Relaxed structures: Fm-3m Al(100) on Ia-3 Gd2O3(110)

19 cells of Al(100) on 2 of Gd2O3(110), with [01-2] along [1-1-1]; the film is strained by +5.0% and +3.0% in the plane and −3.7% along its normal. The learned potential PET-MAD placed the film on the substrate, for up to three pairs of terminations. DFT then relaxed up to 6 Å on each side of the interface, with the rest of the substrate held and the rest of the film rigid, and the same atoms of each slab alone.

The interface (Al114Gd80O120), relaxed in r2SCAN+rVV10:
314
Lattice="9.281 0 0 3.0936 17.5004 0 0 0 43.2" pbc="T T F"
O 3.855 2.333 6.932
O 0.875 4.303 6.866
O 10.042 11.083 6.932
O 7.063 13.053 6.866
Gd 4.344 0.209 7.065
O 6.716 5.975 7.097
O 2.48 7.079 7.146
Gd 10.531 8.959 7.065
O 3.622 14.725 7.097
O 8.668 15.829 7.146
Gd 1.564 2.264 7.24
Gd 7.751 11.014 7.24
Gd 4.66 6.597 7.255
Gd 10.847 15.347 7.255
O 8.636 2.017 7.438
Gd 8.044 4.229 7.402
O 5.543 10.767 7.438
Gd 4.95 12.979 7.402
O 2.286 0.023 7.467
O 8.473 8.773 7.467
Gd 1.751 5.41 8.559
Gd 7.938 14.16 8.559
O 5.322 0.85 8.848
O 4.087 5.288 8.837
Gd 7.532 7.345 8.85
O 5.312 7.934 8.773
O 2.228 9.601 8.848
O 10.274 14.038 8.837
Gd 4.438 16.096 8.85
O 11.499 16.684 8.773
Gd 4.469 3.035 8.941
Gd 10.656 11.785 8.941
O 2.132 3.162 9.14
O 6.683 3.417 9.071
O 8.815 5.474 9.085
O 8.32 11.912 9.14
O 3.59 12.168 9.071
O 5.721 14.224 9.085
Gd 7.563 1.28 9.172
Gd 4.469 10.03 9.172
O 8.542 8.64 10.484
O 5.448 17.39 10.484
O 2.097 6.539 10.564
Gd 4.433 6.729 10.61
O 8.285 15.289 10.564
Gd 10.62 15.48 10.61
O 8.81 2.337 10.742
O 5.716 11.087 10.742
Gd 4.632 0 10.835
Gd 7.743 4.38 10.823
Gd 10.819 8.751 10.835
Gd 4.649 13.13 10.823
O 6.663 6.421 10.883
O 3.569 15.171 10.883
Gd 1.75 2.035 11.049
Gd 7.938 10.786 11.049
O 6.93 0.077 11.141
O 4.095 2.215 11.058
O 3.837 8.827 11.141
O 10.282 10.966 11.058
Gd 7.928 7.519 12.423
Gd 4.835 16.269 12.423
O 6.676 3.268 12.495
O 4.104 5.64 12.508
O 3.582 12.018 12.495
O 10.291 14.39 12.508
O 8.792 5.319 12.589
O 5.699 14.069 12.589
Gd 7.928 1.368 12.661
O 2.083 3.5 12.732
Gd 1.741 5.743 12.661
Gd 4.835 10.118 12.661
O 8.271 12.25 12.732
Gd 7.928 14.493 12.661
O 0.856 0.821 12.827
O 10.137 7.937 12.814
O 7.043 9.571 12.827
O 7.043 16.687 12.814
Gd 4.447 3.418 12.898
Gd 10.634 12.169 12.898
O 3.95 8.743 14.236
O 10.137 17.493 14.236
Gd 7.54 4.512 14.318
O 6.926 6.802 14.33
Gd 4.447 13.262 14.318
O 3.833 15.552 14.33
O 3.833 1.873 14.461
O 10.02 10.623 14.461
Gd 1.547 2.188 14.555
O 8.542 2.502 14.65
Gd 4.641 6.563 14.555
Gd 7.734 10.938 14.555
O 5.448 11.252 14.65
Gd 10.828 15.313 14.555
O 2.355 6.324 14.78
Gd 1.741 8.613 14.793
O 8.542 15.074 14.78
Gd 7.928 17.363 14.793
O 5.331 4.383 14.875
O 11.519 13.133 14.875
Gd 7.928 0.957 16.212
Gd 4.835 9.707 16.212
O 2.238 3.554 16.284
O 8.425 5.189 16.297
O 8.425 12.304 16.284
O 5.331 13.939 16.297
O 1.01 0.875 16.378
Gd 4.447 3.007 16.45
Gd 7.54 7.382 16.45
O 7.197 9.626 16.378
Gd 10.634 11.757 16.45
Gd 4.447 16.132 16.45
O 9.77 7.807 16.521
O 6.676 16.557 16.521
O 5.699 1.107 16.616
O 5.177 7.485 16.603
O 2.605 9.857 16.616
O 11.364 16.235 16.603
Gd 1.353 5.606 16.687
Gd 7.54 14.356 16.687
O 5.448 4.3 18.025
O 2.355 13.05 18.025
O 8.271 2.14 18.119
Gd 1.353 2.325 18.107
O 5.177 10.891 18.119
Gd 7.54 11.075 18.107
O 2.605 6.7 18.25
O 8.792 15.45 18.25
Gd 4.641 0 18.344
Gd 7.734 4.375 18.344
Gd 1.547 8.75 18.344
Gd 4.641 13.125 18.344
O 3.582 2.05 18.439
O 9.77 10.8 18.439
Gd 4.835 6.426 18.582
O 7.197 6.61 18.569
Gd 11.022 15.176 18.582
O 4.104 15.36 18.569
O 10.02 4.45 18.664
O 6.926 13.201 18.664
Gd 4.854 3.141 19.986
Gd 11.026 11.905 20.003
O 6.665 16.403 20.048
O 5.711 0.978 20.134
O 1.012 1.322 20.127
O 9.758 7.613 20.067
O 2.619 9.678 20.135
O 7.194 9.992 20.09
Gd 7.93 14.503 20.23
O 11.389 16.663 20.232
Gd 7.938 1.403 20.288
Gd 1.726 5.732 20.25
O 5.198 7.876 20.308
Gd 4.824 10.148 20.255
O 10.117 13.944 20.32
O 3.94 5.202 20.375
O 3.977 12.323 20.442
O 7.069 3.647 20.474
Gd 7.543 7.784 20.491
Gd 4.438 16.569 20.458
O 9.969 11.119 21.843
Gd 4.47 0.15 21.874
O 3.795 2.499 21.861
Gd 10.645 8.879 21.878
O 7.101 13.129 21.889
O 0.882 4.46 22.001
Gd 4.626 6.555 22.044
O 3.917 15.005 22.031
Gd 7.746 10.936 22.109
Gd 10.84 15.301 22.085
Gd 1.559 2.21 22.173
O 6.951 6.313 22.177
O 2.366 6.849 22.234
O 8.551 15.65 22.195
O 8.569 2.091 22.391
O 5.476 10.701 22.39
O 2.251 0.054 22.466
Gd 7.956 4.286 22.518
O 8.4 8.751 22.514
Gd 4.891 13.029 22.462
O 11.645 16.846 23.418
O 5.568 1.039 23.522
O 2.479 9.719 23.532
O 10.256 13.73 23.468
Gd 8.09 14.08 23.753
Gd 4.592 2.988 23.943
O 4.123 5.296 23.911
Gd 1.8 5.372 23.868
O 5.214 7.783 23.916
Gd 4.382 16.253 23.928
Gd 10.696 11.681 23.969
Gd 7.5 7.523 24.084
Gd 7.591 1.106 24.184
O 2.233 3.115 24.231
Gd 4.45 9.924 24.207
O 8.25 11.754 24.222
O 3.701 12.204 24.212
O 5.793 14.403 24.188
O 6.801 3.479 24.287
O 8.896 5.712 24.488
Al 4.543 6.581 25.14
Al 2.308 2.256 25.839
Al 8.061 10.946 25.793
Al 3.811 12.652 25.986
Al 5.791 14.509 26.038
Al 6.995 3.537 26.115
Al 8.665 5.765 26.358
Al 6.287 17.229 26.449
Al 2.601 7.579 26.701
Al 9.231 8.534 26.721
Al 9.199 2.073 26.781
Al 10.978 14.11 26.782
Al 6.116 0.267 26.916
Al 6.289 9.386 26.909
Al 8.307 15.074 26.862
Al 11.921 16.803 26.86
Al 4.436 3.594 27.105
Al 6.001 5.917 27.129
Al 10.347 11.275 27.062
Al 3.633 10.222 27.161
Al 1.555 0.173 28.648
Al 2.24 2.92 28.553
Al 8.878 3.967 28.637
Al 3.498 5.668 28.596
Al 10.098 6.528 28.578
Al 3.765 14.944 28.582
Al 7.379 7.569 28.674
Al 4.541 8.236 28.698
Al 8.227 10.343 28.66
Al 5.551 11.354 28.696
Al 9.204 13.102 28.719
Al 6.493 14.002 28.676
Al 1.693 9.268 28.766
Al 2.827 12.305 28.782
Al 10.174 15.863 28.789
Al 7.409 16.791 28.835
Al 7.987 1.073 28.879
Al 5.324 1.895 28.876
Al 7.151 2.999 30.641
Al 4.364 3.846 30.573
Al 1.623 4.736 30.591
Al 8.147 5.683 30.616
Al 5.393 6.512 30.603
Al 6.354 9.376 30.62
Al 3.641 10.281 30.584
Al 10.155 11.242 30.629
Al 7.378 12.137 30.648
Al 5.537 15.821 30.633
Al 12.092 16.719 30.649
Al 3.383 1.128 30.668
Al 0.64 1.999 30.664
Al 2.61 7.488 30.672
Al 9.115 8.447 30.66
Al 4.604 13.097 30.672
Al 11.086 14.016 30.657
Al 8.304 14.89 30.679
Al 6.183 0.124 30.768
Al 1.559 0.162 32.569
Al 8.072 1.083 32.569
Al 5.304 2.004 32.569
Al 2.536 2.925 32.569
Al 9.049 3.847 32.569
Al 6.281 4.768 32.569
Al 3.513 5.689 32.569
Al 10.025 6.61 32.569
Al 7.258 7.531 32.569
Al 4.489 8.452 32.569
Al 1.722 9.373 32.569
Al 8.235 10.294 32.569
Al 5.467 11.215 32.569
Al 2.699 12.136 32.569
Al 9.211 13.057 32.569
Al 6.443 13.978 32.569
Al 3.675 14.899 32.569
Al 10.188 15.82 32.569
Al 7.42 16.741 32.569
Al 6.199 0.162 34.513
Al 3.431 1.083 34.513
Al 0.663 2.004 34.513
Al 7.176 2.925 34.513
Al 4.408 3.846 34.513
Al 1.64 4.767 34.513
Al 8.153 5.688 34.513
Al 5.385 6.609 34.513
Al 2.617 7.53 34.513
Al 9.13 8.451 34.513
Al 6.362 9.373 34.513
Al 3.594 10.294 34.513
Al 10.107 11.215 34.513
Al 7.339 12.136 34.513
Al 4.571 13.057 34.513
Al 11.084 13.978 34.513
Al 8.316 14.899 34.513
Al 5.548 15.82 34.513
Al 12.061 16.741 34.513
Al 1.556 0.16 36.478
Al 8.069 1.081 36.478
Al 5.301 2.002 36.478
Al 2.533 2.923 36.478
Al 9.046 3.844 36.478
Al 6.278 4.765 36.478
Al 3.51 5.686 36.478
Al 10.023 6.607 36.478
Al 7.255 7.528 36.478
Al 4.487 8.449 36.478
Al 1.719 9.37 36.478
Al 8.232 10.291 36.478
Al 5.464 11.213 36.478
Al 2.696 12.134 36.478
Al 9.209 13.055 36.478
Al 6.441 13.976 36.478
Al 3.673 14.897 36.478
Al 10.186 15.818 36.478
Al 7.418 16.739 36.478

The strained slab of Fm-3m Al(100) alone (Al114), relaxed in r2SCAN+rVV10:
114
Lattice="9.281 0 0 3.0936 17.5004 0 0 0 23.04" pbc="T T F"
Al 6.145 0.194 6.63
Al 3.377 1.115 6.63
Al 0.609 2.036 6.63
Al 7.122 2.957 6.63
Al 4.354 3.878 6.63
Al 1.586 4.799 6.63
Al 8.099 5.72 6.63
Al 5.331 6.641 6.63
Al 2.563 7.562 6.63
Al 9.076 8.483 6.63
Al 6.308 9.405 6.63
Al 3.54 10.325 6.63
Al 10.053 11.247 6.63
Al 7.285 12.168 6.63
Al 4.517 13.089 6.63
Al 11.03 14.01 6.63
Al 8.262 14.931 6.63
Al 5.494 15.852 6.63
Al 12.007 16.773 6.63
Al 1.504 0.194 8.592
Al 8.017 1.115 8.592
Al 5.249 2.036 8.592
Al 2.481 2.957 8.592
Al 8.994 3.878 8.592
Al 6.226 4.799 8.592
Al 3.458 5.72 8.592
Al 9.971 6.641 8.592
Al 7.203 7.563 8.592
Al 4.435 8.484 8.592
Al 1.667 9.405 8.592
Al 8.18 10.326 8.592
Al 5.412 11.247 8.592
Al 2.644 12.168 8.592
Al 9.157 13.089 8.592
Al 6.389 14.01 8.592
Al 3.621 14.931 8.592
Al 10.134 15.852 8.592
Al 7.366 16.773 8.592
Al 6.145 0.195 10.564
Al 3.377 1.116 10.564
Al 0.609 2.037 10.564
Al 7.122 2.958 10.564
Al 4.354 3.879 10.564
Al 1.586 4.8 10.564
Al 8.099 5.721 10.564
Al 5.331 6.643 10.564
Al 2.563 7.564 10.564
Al 9.076 8.485 10.564
Al 6.308 9.406 10.564
Al 3.54 10.327 10.564
Al 10.053 11.248 10.564
Al 7.285 12.169 10.564
Al 4.517 13.09 10.564
Al 11.03 14.011 10.564
Al 8.262 14.932 10.564
Al 5.494 15.853 10.564
Al 12.007 16.774 10.564
Al 1.505 0.196 12.497
Al 8.018 1.117 12.497
Al 5.25 2.038 12.497
Al 2.482 2.959 12.497
Al 8.995 3.88 12.497
Al 6.227 4.801 12.497
Al 3.459 5.722 12.497
Al 9.972 6.643 12.497
Al 7.204 7.564 12.497
Al 4.436 8.485 12.497
Al 1.668 9.406 12.497
Al 8.181 10.328 12.497
Al 5.413 11.249 12.497
Al 2.645 12.17 12.497
Al 9.158 13.091 12.497
Al 6.39 14.012 12.497
Al 3.622 14.933 12.497
Al 10.135 15.854 12.497
Al 7.367 16.775 12.497
Al 6.145 0.195 14.441
Al 3.377 1.116 14.441
Al 0.609 2.038 14.441
Al 7.122 2.959 14.441
Al 4.354 3.88 14.441
Al 1.586 4.801 14.441
Al 8.099 5.722 14.441
Al 5.331 6.643 14.441
Al 2.563 7.564 14.441
Al 9.076 8.485 14.441
Al 6.308 9.406 14.441
Al 3.54 10.327 14.441
Al 10.053 11.248 14.441
Al 7.285 12.169 14.441
Al 4.517 13.09 14.441
Al 11.03 14.011 14.441
Al 8.262 14.933 14.441
Al 5.494 15.854 14.441
Al 12.007 16.775 14.441
Al 1.502 0.193 16.406
Al 8.015 1.114 16.406
Al 5.247 2.035 16.406
Al 2.479 2.957 16.406
Al 8.992 3.877 16.406
Al 6.224 4.799 16.406
Al 3.456 5.72 16.406
Al 9.969 6.641 16.406
Al 7.201 7.562 16.406
Al 4.433 8.483 16.406
Al 1.665 9.404 16.406
Al 8.178 10.325 16.406
Al 5.41 11.246 16.406
Al 2.642 12.167 16.406
Al 9.155 13.088 16.406
Al 6.387 14.009 16.406
Al 3.619 14.93 16.406
Al 10.132 15.851 16.406
Al 7.364 16.773 16.406

The interface (Al114Gd80O120), relaxed in r2SCAN+rVV10:
314
Lattice="9.281 0 0 3.0936 17.5004 0 0 0 43.2" pbc="T T F"
O 5.227 0.868 6.902
O 5.501 8.121 6.941
O 2.133 9.618 6.902
O 11.689 16.871 6.941
Gd 1.771 5.185 6.973
O 3.972 5.198 7.02
Gd 7.958 13.935 6.973
O 10.16 13.948 7.02
O 8.865 5.6 7.132
O 5.771 14.35 7.132
Gd 4.447 2.975 7.168
O 2.098 3.131 7.245
Gd 7.497 7.336 7.172
Gd 10.635 11.725 7.168
O 8.285 11.882 7.245
Gd 4.403 16.086 7.172
Gd 7.387 1.198 7.324
O 6.569 3.303 7.308
Gd 4.294 9.949 7.324
O 3.475 12.053 7.308
Gd 4.451 6.703 8.521
O 8.517 8.646 8.5
Gd 10.639 15.453 8.521
O 5.423 17.396 8.5
O 2.084 6.516 8.642
O 8.271 15.266 8.642
O 8.79 2.303 8.793
Gd 7.774 4.33 8.758
Gd 10.799 8.736 8.822
O 5.696 11.053 8.793
Gd 4.681 13.081 8.758
Gd 7.705 17.487 8.822
O 6.686 6.398 8.929
O 3.593 15.149 8.929
Gd 1.705 2.024 9.102
Gd 7.893 10.774 9.102
O 6.862 0.111 9.167
O 4.056 2.179 9.168
O 3.769 8.861 9.167
O 10.243 10.929 9.168
O 4.108 5.671 10.542
Gd 7.948 7.495 10.524
O 10.296 14.421 10.542
Gd 4.854 16.245 10.524
O 6.68 3.291 10.565
O 3.587 12.041 10.565
Gd 7.919 1.392 10.73
O 8.806 5.331 10.653
Gd 1.743 5.739 10.739
Gd 4.826 10.142 10.73
O 5.712 14.081 10.653
Gd 7.931 14.49 10.739
O 2.074 3.515 10.801
O 8.261 12.266 10.801
O 0.865 0.794 10.902
O 10.114 7.917 10.886
O 7.052 9.545 10.902
O 7.021 16.668 10.886
Gd 4.456 3.442 10.961
Gd 10.643 12.193 10.961
Gd 7.54 4.512 12.332
O 6.926 6.802 12.345
O 3.95 8.743 12.251
Gd 4.447 13.262 12.332
O 3.833 15.552 12.345
O 10.137 17.493 12.251
O 3.833 1.873 12.475
O 10.02 10.623 12.475
Gd 1.547 2.188 12.57
Gd 4.641 6.563 12.57
Gd 7.734 10.938 12.57
Gd 10.828 15.313 12.57
O 8.542 2.502 12.664
O 5.448 11.252 12.664
O 2.355 6.324 12.795
Gd 1.741 8.613 12.807
O 8.542 15.074 12.795
Gd 7.928 17.363 12.807
O 5.331 4.383 12.889
O 11.519 13.133 12.889
Gd 7.928 0.957 14.227
Gd 4.835 9.707 14.227
O 2.238 3.554 14.298
O 8.425 5.189 14.311
O 8.425 12.304 14.298
O 5.331 13.939 14.311
O 1.01 0.875 14.393
O 7.197 9.626 14.393
Gd 4.447 3.007 14.464
Gd 7.54 7.382 14.464
O 9.77 7.807 14.536
Gd 10.634 11.757 14.464
Gd 4.447 16.132 14.464
O 6.676 16.557 14.536
O 5.699 1.107 14.63
O 5.177 7.485 14.617
O 2.605 9.857 14.63
O 11.364 16.235 14.617
Gd 1.353 5.606 14.702
Gd 7.54 14.356 14.702
O 5.448 4.3 16.039
O 2.355 13.05 16.039
O 8.271 2.14 16.134
Gd 1.353 2.325 16.121
O 5.177 10.891 16.134
Gd 7.54 11.075 16.121
O 2.605 6.7 16.264
O 8.792 15.45 16.264
Gd 4.641 0 16.359
Gd 7.734 4.375 16.359
Gd 1.547 8.75 16.359
Gd 4.641 13.125 16.359
O 3.582 2.05 16.453
O 9.77 10.8 16.453
Gd 4.835 6.426 16.596
O 7.197 6.61 16.584
Gd 11.022 15.176 16.596
O 4.104 15.36 16.584
O 10.02 4.45 16.678
O 6.926 13.201 16.678
Gd 4.835 3.144 18.016
Gd 11.022 11.894 18.016
O 1.01 1.265 18.1
O 9.77 7.643 18.087
O 7.197 10.015 18.1
O 6.676 16.393 18.087
O 5.699 0.943 18.181
O 2.605 9.694 18.181
Gd 7.928 1.368 18.253
Gd 1.741 5.743 18.253
O 5.177 7.875 18.325
Gd 4.835 10.118 18.253
Gd 7.928 14.493 18.253
O 11.364 16.625 18.325
O 7.043 3.562 18.407
O 3.95 5.196 18.419
O 3.95 12.312 18.407
O 10.137 13.946 18.419
Gd 7.54 7.794 18.491
Gd 4.447 16.544 18.491
O 0.84 4.357 19.832
O 7.018 13.136 19.832
Gd 4.444 0.143 19.933
O 3.82 2.411 19.924
Gd 10.621 8.879 19.918
O 10.027 11.181 19.924
O 6.946 6.249 20.07
Gd 4.656 6.534 20.149
Gd 7.752 10.94 20.133
O 3.827 15.007 20.08
Gd 1.527 2.186 20.165
O 2.369 6.879 20.216
Gd 10.822 15.33 20.151
O 8.556 15.64 20.204
O 8.503 1.917 20.388
Gd 7.926 4.23 20.4
O 8.404 8.763 20.42
O 5.46 10.699 20.356
Gd 4.836 12.994 20.368
O 5.304 17.469 20.453
Gd 1.762 5.358 21.82
Gd 7.939 14.117 21.801
O 5.316 7.852 21.926
O 2.246 9.599 21.905
O 10.291 14.017 21.943
O 5.292 0.84 21.963
O 4.127 5.242 21.969
Gd 10.664 11.807 22.029
O 11.533 16.657 22.035
Gd 4.427 3.008 22.052
Gd 7.579 7.411 22.076
O 3.646 12.147 22.133
Gd 4.473 16.163 22.054
O 2.128 3.123 22.183
O 6.652 3.48 22.176
O 8.787 5.492 22.235
Gd 4.437 9.906 22.178
O 8.278 11.879 22.186
Gd 7.519 1.256 22.346
O 5.657 14.223 22.28
O 8.726 8.847 23.319
O 2.389 0.072 23.373
O 8.34 15.54 23.386
O 8.876 2.497 23.513
O 2.225 6.742 23.454
Gd 4.419 6.662 23.725
Gd 10.516 15.5 23.712
O 5.725 10.88 23.787
Gd 7.793 4.38 23.886
Gd 1.592 8.735 23.932
Gd 4.712 13.029 23.879
Gd 1.63 1.976 24.041
Gd 7.651 17.486 24
O 6.731 6.533 24.095
Gd 8.022 10.731 24.059
O 10.339 11.146 24.145
O 4.042 2.305 24.21
O 3.992 8.849 24.288
O 3.175 14.54 24.438
O 6.898 0.237 24.45
Al 5.082 9.914 25.233
Al 4.045 3.183 25.734
Al 7.091 7.039 25.799
Al 10.505 11.503 25.901
Al 7.452 0.453 26.163
Al 2.991 14.454 26.272
Al 3.719 11.605 26.641
Al 5.937 4.548 26.731
Al 2.705 5.251 26.737
Al 9.372 6.019 26.693
Al 8.23 12.612 26.733
Al 3.936 17.286 26.704
Al 8.434 3.297 26.825
Al 9.465 15.195 26.751
Al 6.599 16.148 26.769
Al 9.941 8.941 26.919
Al 7.21 9.632 26.872
Al 5.657 13.537 26.898
Al 1.799 2.504 27.052
Al 8.601 17.244 28.407
Al 6.468 2.373 28.462
Al 4.637 6.214 28.494
Al 11.331 16.244 28.517
Al 2.763 0.548 28.644
Al 3.83 3.44 28.574
Al 1.882 7.134 28.583
Al 5.451 8.907 28.648
Al 2.75 9.922 28.572
Al 10.418 13.448 28.563
Al 4.723 15.396 28.64
Al 9.167 1.453 28.717
Al 0.914 4.36 28.741
Al 7.518 5.211 28.715
Al 8.238 7.887 28.681
Al 9.274 10.867 28.665
Al 6.54 11.655 28.7
Al 7.601 14.454 28.7
Al 3.85 12.711 28.904
Al 7.301 0.585 30.543
Al 4.589 1.542 30.536
Al 9.451 15.391 30.535
Al 1.801 2.449 30.561
Al 8.282 3.352 30.599
Al 5.561 4.311 30.561
Al 2.815 5.23 30.562
Al 9.329 6.184 30.646
Al 6.457 7.091 30.596
Al 3.689 8.011 30.575
Al 10.214 8.925 30.576
Al 7.467 9.824 30.605
Al 4.706 10.741 30.614
Al 11.189 11.673 30.607
Al 8.454 12.633 30.621
Al 5.739 13.559 30.638
Al 2.873 14.515 30.614
Al 6.685 16.291 30.589
Al 3.934 17.207 30.611
Al 2.675 0.633 32.511
Al 9.188 1.554 32.511
Al 6.42 2.475 32.511
Al 3.652 3.396 32.511
Al 0.884 4.317 32.511
Al 7.397 5.238 32.511
Al 4.629 6.159 32.511
Al 1.861 7.08 32.511
Al 8.374 8.001 32.511
Al 5.606 8.922 32.511
Al 2.838 9.844 32.511
Al 9.351 10.765 32.511
Al 6.583 11.686 32.511
Al 3.815 12.607 32.511
Al 10.328 13.528 32.511
Al 7.56 14.449 32.511
Al 4.792 15.37 32.511
Al 11.305 16.291 32.511
Al 8.537 17.212 32.511
Al 7.315 0.632 34.455
Al 4.547 1.554 34.455
Al 1.779 2.474 34.455
Al 8.292 3.396 34.455
Al 5.524 4.317 34.455
Al 2.756 5.238 34.455
Al 9.269 6.159 34.455
Al 6.501 7.08 34.455
Al 3.733 8.001 34.455
Al 10.246 8.922 34.455
Al 7.478 9.843 34.455
Al 4.71 10.764 34.455
Al 11.223 11.685 34.455
Al 8.455 12.606 34.455
Al 5.687 13.527 34.455
Al 2.919 14.449 34.455
Al 9.432 15.37 34.455
Al 6.664 16.291 34.455
Al 3.896 17.212 34.455
Al 2.673 0.63 36.42
Al 9.185 1.551 36.42
Al 6.418 2.472 36.42
Al 3.65 3.393 36.42
Al 0.881 4.314 36.42
Al 7.394 5.236 36.42
Al 4.627 6.157 36.42
Al 1.859 7.078 36.42
Al 8.371 7.999 36.42
Al 5.603 8.92 36.42
Al 2.835 9.841 36.42
Al 9.348 10.762 36.42
Al 6.58 11.683 36.42
Al 3.812 12.604 36.42
Al 10.325 13.525 36.42
Al 7.557 14.446 36.42
Al 4.789 15.367 36.42
Al 11.302 16.288 36.42
Al 8.534 17.209 36.42
